Relaxed surfaces of Ni3Si2 (P21/m)

Miller indices refer to the conventional cell with roughly a = 4.8 Å, b = 3.6 Å, c = 6.5 Å, beta = 96.0°. A slab's termination, or an adsorbate's site, needn't be the most stable one. Unless it was free, the lattice is the bulk crystal's, which may come from another functional.

A (101) slab (18 Ni and 12 Si atoms), relaxed in r2SCAN:
30
Lattice="3.5731 0 0 0 8.4328 0 0 0 24.2317" pbc="T T F"
Si 0.893 0.081 7.179
Ni 2.68 1.343 7.613
Si 0.893 2.805 7.57
Ni 2.68 7.255 7.576
Ni 0.893 5.007 7.943
Ni 2.68 3.397 9.015
Si 2.68 5.63 9.216
Ni 0.893 7.131 9.239
Ni 0.893 1.377 9.395
Si 2.68 0.046 9.779
Si 0.893 3.26 10.695
Ni 2.68 1.92 11.197
Ni 2.68 4.558 11.28
Si 0.893 6.108 11.285
Ni 0.893 8.344 11.446
Ni 2.68 6.594 12.786
Si 2.68 0.397 12.947
Ni 0.893 1.947 12.951
Ni 0.893 4.585 13.035
Si 2.68 3.245 13.536
Si 0.893 6.459 14.453
Ni 2.68 5.128 14.836
Si 0.893 0.875 15.015
Ni 2.68 7.807 14.993
Ni 0.893 3.108 15.216
Ni 2.68 1.498 16.289
Ni 0.893 5.162 16.619
Si 2.68 3.7 16.662
Ni 0.893 7.683 16.656
Si 2.68 6.424 17.053

A (102) slab (30 Ni and 20 Si atoms), relaxed in r2SCAN:
50
Lattice="3.5731 0 0 0 12.2648 0 0 0 26.0462" pbc="T T F"
Ni 0.893 5.47 7.254
Ni 0.893 0.3 7.425
Si 0.893 10.352 7.649
Ni 0.893 2.839 7.821
Si 2.68 4.277 7.84
Si 0.893 7.653 7.832
Si 2.68 1.444 8.173
Ni 2.68 9.002 8.206
Ni 2.68 6.495 8.658
Ni 2.68 11.444 8.794
Ni 0.893 4.659 9.571
Ni 0.893 9.67 9.819
Si 0.893 2.483 10.059
Ni 0.893 7.071 10.315
Si 0.893 11.88 10.369
Ni 2.68 1.042 10.529
Si 2.68 8.498 10.582
Si 2.68 5.598 10.827
Ni 2.68 10.749 11.288
Ni 2.68 3.414 11.375
Ni 0.893 1.59 12.211
Ni 0.893 8.844 12.164
Si 0.893 6.662 12.617
Ni 0.893 11.277 12.93
Si 2.68 0.447 13.047
Si 0.893 3.783 12.999
Ni 2.68 5.218 13.116
Si 2.68 9.833 13.429
Ni 2.68 2.64 13.835
Ni 2.68 7.651 13.882
Ni 0.893 0.817 14.671
Ni 0.893 5.746 14.758
Si 0.893 10.897 15.219
Ni 0.893 3.188 15.517
Si 0.893 7.998 15.464
Si 2.68 4.615 15.677
Ni 2.68 9.424 15.731
Si 2.68 1.747 15.988
Ni 2.68 6.825 16.227
Ni 2.68 11.837 16.475
Ni 0.893 5.051 17.252
Ni 0.893 10 17.388
Ni 0.893 7.493 17.84
Si 0.893 2.787 17.873
Ni 2.68 1.391 18.226
Si 2.68 8.842 18.214
Si 0.893 12.218 18.207
Si 2.68 6.143 18.398
Ni 2.68 3.93 18.622
Ni 2.68 11.025 18.792

A (012) slab (30 Ni and 20 Si atoms), relaxed in r2SCAN:
50
Lattice="4.9454 0 0 -0.6009 9.5613 0 0 0 25.379" pbc="T T F"
Si 3.591 7.565 7.323
Ni -0.342 5.598 7.522
Ni 3.277 3.568 7.703
Si 1.012 3.825 7.76
Ni 2.173 5.863 7.811
Si 3.913 1.447 7.866
Ni 1.59 1.706 8.18
Ni 2.098 8.894 8.268
Ni -0.377 9.238 8.533
Si 0.662 7.13 8.848
Si 3.623 5.05 9.451
Ni 4.695 2.997 9.644
Ni 3.33 0.952 10.067
Ni 2.197 3.31 10.138
Si 3.305 8.308 10.208
Si 1.042 1.227 10.317
Ni 2.095 6.185 10.602
Ni 0.993 8.609 10.589
Ni -0.367 6.543 10.957
Si 0.624 4.411 11.274
Si 3.718 2.466 11.746
Ni 4.711 0.332 12.031
Ni 2.216 0.709 12.45
Ni 2.749 7.848 12.385
Si 3.276 5.644 12.63
Si 0.468 8.138 12.749
Ni 2.128 3.511 12.929
Ni 0.995 5.934 12.994
Ni 4.579 3.888 13.348
Si 0.626 1.754 13.633
Si 3.119 9.37 14.105
Ni 4.111 7.238 14.422
Ni 2.751 5.173 14.79
Ni 1.648 7.596 14.777
Si 3.303 2.994 15.062
Ni 2.147 0.91 15.241
Si 0.438 5.474 15.171
Ni 1.014 3.268 15.312
Ni 4.595 1.223 15.735
Si 0.12 8.732 15.928
Si 3.082 6.651 16.531
Ni 4.12 4.544 16.846
Ni 1.645 4.888 17.111
Ni 2.754 2.515 17.199
Si 0.432 2.773 17.513
Si 3.333 0.395 17.619
Ni 1.571 7.919 17.568
Ni 1.067 0.652 17.676
Ni 4.086 8.184 17.857
Si 0.153 6.216 18.056

A (001) slab (12 Ni and 8 Si atoms), relaxed in r2SCAN:
20
Lattice="3.5731 0 0 0 4.9454 0 0 0 25.7258" pbc="T T F"
Si 0.893 1.306 7.102
Ni 2.68 2.64 7.686
Ni 2.68 0.275 8.212
Si 0.893 3.872 8.603
Ni 0.893 1.664 9.352
Ni 2.68 3.378 10.075
Si 2.68 1.071 10.582
Ni 0.893 4.699 11.2
Ni 0.893 2.222 11.79
Si 2.68 3.716 12.371
Si 0.893 0.628 13.354
Ni 2.68 2.122 13.936
Ni 2.68 4.591 14.526
Si 0.893 3.274 15.144
Ni 0.893 0.966 15.65
Ni 2.68 2.681 16.374
Si 2.68 0.472 17.123
Ni 0.893 4.07 17.514
Ni 0.893 1.705 18.039
Si 2.68 3.038 18.624

A (21-1) slab (36 Ni and 24 Si atoms), relaxed in r2SCAN:
60
Lattice="7.313 0 0 -3.4151 7.7673 0 0 0 24.2636" pbc="T T F"
Si -1.389 6.746 7.037
Si 1.935 7.099 6.98
Ni 3.827 5.49 7.142
Ni 2.394 1.382 7.168
Ni 0.295 2.762 7.21
Ni 0.451 5.362 7.232
Ni 0.103 0.186 7.327
Si 2.335 3.704 7.271
Si -1.543 4.072 7.26
Ni 5.347 1.69 7.471
Ni 4.245 3.743 8.904
Si 3.778 1.371 8.997
Si -0.253 1.611 9.048
Ni 2.091 5.134 9.094
Ni 1.779 0.089 9.155
Ni 1.802 2.583 9.308
Si 4.138 6.149 9.267
Si 0.154 6.404 9.265
Ni 2.137 7.636 9.261
Ni -0.312 4.061 9.391
Ni -1.335 6.145 10.944
Si 5.5 3.784 10.994
Si 1.496 4.033 11.025
Ni 3.858 7.58 11.046
Ni 3.536 2.51 11.056
Ni -0.02 2.311 11.218
Ni 3.557 5.007 11.213
Si 2.013 0.791 11.305
Si 5.311 1.036 11.272
Ni 1.431 6.428 11.361
Ni 3.807 0.806 12.902
Ni -2.056 4.923 13.045
Si -0.074 6.197 12.992
Si 3.224 6.442 12.959
Ni 1.681 2.227 13.051
Si 3.742 3.201 13.239
Ni 1.701 4.723 13.208
Ni -2.036 7.422 13.218
Ni 6.572 1.089 13.319
Si -0.263 3.45 13.27
Ni 5.55 3.173 14.873
Si 5.083 0.83 14.998
Si 1.1 1.085 14.996
Ni 3.436 4.65 14.956
Ni -0.315 7.365 15.003
Ni 3.458 7.145 15.108
Ni 3.147 2.1 15.17
Si -1.823 5.623 15.216
Si 1.46 5.863 15.266
Ni 0.992 3.491 15.36
Ni -0.11 5.544 16.793
Ni -2.178 7.048 16.937
Ni 4.786 1.872 17.031
Si -0.533 3.162 17.004
Si 2.902 3.53 16.992
Ni 1.411 1.744 17.121
Ni 4.942 4.472 17.053
Ni 2.843 5.852 17.096
Si 6.626 0.488 17.226
Si 3.302 0.134 17.284

A (013) slab (36 Ni and 24 Si atoms), relaxed in r2SCAN with the first 22 atoms held:
60
Lattice="4.9454 0 0 -0.6009 12.4601 0 0 0 24.8049" pbc="T T F"
Ni 2.128 6.018 10.528
Si 3.275 8.157 10.633
Ni 2.736 10.361 10.849
Si 0.629 4.169 10.913
Ni 4.095 12.458 10.883
Si 3.715 2.143 10.999
Ni 4.594 6.314 11.028
Ni 1.007 8.411 11.063
Si 0.469 10.616 11.279
Ni 2.217 0.294 11.383
Ni 2.128 2.944 12.35
Si 3.275 5.083 12.455
Si 0.629 1.095 12.735
Ni 2.736 7.287 12.671
Ni 4.095 9.384 12.705
Si 3.114 11.53 12.821
Ni 4.594 3.24 12.85
Ni 1.007 5.337 12.884
Si 0.469 7.542 13.1
Ni 1.616 9.681 13.205
Ni 1.527 12.33 14.172
Si 3.275 2.009 14.276
Si 4.014 1.958 7.035
Ni 3.342 4.099 7.247
Si 0.327 10.257 7.294
Ni 1.654 2.192 7.393
Si 1.097 4.37 7.43
Ni -0.274 6.147 7.437
Si 3.783 8.252 7.43
Ni 0.272 0.058 7.476
Ni 2.272 6.428 7.775
Ni 2.093 9.14 8.654
Si 3.292 11.242 8.74
Ni 3.313 0.967 9.006
Ni 4.716 3.09 9.062
Si 0.682 7.319 9.064
Si 3.674 5.173 9.205
Ni 1.078 11.443 9.208
Si 1.053 1.191 9.35
Ni -0.376 9.435 9.361
Ni 2.221 3.316 9.595
Ni 2.705 4.218 14.459
Ni 4.1 6.289 14.523
Si 0.049 10.563 14.501
Ni 1.022 2.213 14.644
Ni 4.562 0.171 14.689
Si 3.085 8.421 14.683
Si 0.441 4.397 14.889
Ni 1.646 6.627 15.02
Ni 1.512 9.43 15.912
Ni 2.719 1.158 16.333
Ni 4.057 3.205 16.306
Si 0.07 7.658 16.315
Ni 4.036 9.662 16.298
Si 2.666 11.434 16.346
Ni 0.41 11.708 16.495
Si 2.904 5.301 16.56
Si 0.39 1.383 16.745
Ni 1.609 3.426 16.668
Ni 0.213 5.507 16.811

A (10-1) slab (18 Ni and 12 Si atoms), relaxed in r2SCAN:
30
Lattice="3.5731 0 0 0 7.6959 0 0 0 25.4815" pbc="T T F"
Si 2.68 6.461 7.111
Ni 0.893 4.892 7.426
Ni 2.68 1.111 7.731
Si 2.68 3.39 7.992
Ni 0.893 7.152 8.289
Si 0.893 1.611 9.019
Ni 2.68 5.451 9.205
Ni 0.893 3.817 9.639
Ni 2.68 0.159 10.069
Si 0.893 6.257 10.39
Si 2.68 3.544 11.04
Ni 0.893 1.924 11.276
Ni 2.68 5.983 11.808
Si 2.68 0.589 12.234
Ni 0.893 4.316 12.278
Ni 2.68 2.7 13.203
Si 0.893 6.427 13.248
Ni 0.893 1.033 13.673
Ni 2.68 5.092 14.205
Si 0.893 3.473 14.441
Si 2.68 0.759 15.092
Ni 0.893 6.857 15.412
Ni 2.68 3.2 15.842
Ni 0.893 1.566 16.276
Si 2.68 5.405 16.463
Ni 2.68 7.561 17.192
Si 0.893 3.627 17.49
Ni 0.893 5.906 17.751
Ni 2.68 2.125 18.056
Si 0.893 0.556 18.371

A (11-1) slab (24 Ni and 16 Si atoms), relaxed in r2SCAN:
40
Lattice="6.1011 0 0 -2.5796 6.8429 0 0 0 24.2498" pbc="T T F"
Ni 0.242 5.998 7.245
Ni 1.985 4.256 7.416
Si 1.284 0.662 7.679
Si -0.16 3.817 7.762
Ni 5.353 1.608 8.134
Ni -1.903 5.214 8.181
Si 3.514 3.028 8.4
Si 2.163 6.214 8.384
Ni 3.174 0.873 9.038
Ni 1.228 2.647 9.205
Ni 0.133 5.249 9.73
Ni 0.795 0.231 9.858
Si -0.706 1.89 10.362
Si 3.976 4.857 10.426
Ni 3.274 2.673 10.756
Ni 2.151 6.309 10.78
Si 1.435 4.122 11.127
Si 2.645 0.299 11.205
Ni 1.129 1.924 11.773
Ni -0.832 3.765 11.898
Ni -1.924 6.309 12.352
Ni 4.796 1.307 12.477
Si 3.28 2.931 13.044
Si 1.909 5.952 13.123
Ni 2.65 0.557 13.494
Ni 1.194 3.764 13.47
Si -0.631 5.217 13.823
Si 0.529 1.341 13.888
Ni -0.971 3 14.392
Ni 3.212 4.825 14.52
Ni 4.697 0.584 15.045
Ni 2.751 2.358 15.212
Si 2.411 0.202 15.85
Si 1.182 3.86 15.866
Ni 0.572 1.623 16.115
Ni -0.853 4.859 16.068
Si 3.505 6.256 16.488
Si 4.64 2.569 16.571
Ni 1.36 5.818 16.834
Ni 3.103 4.076 17.005
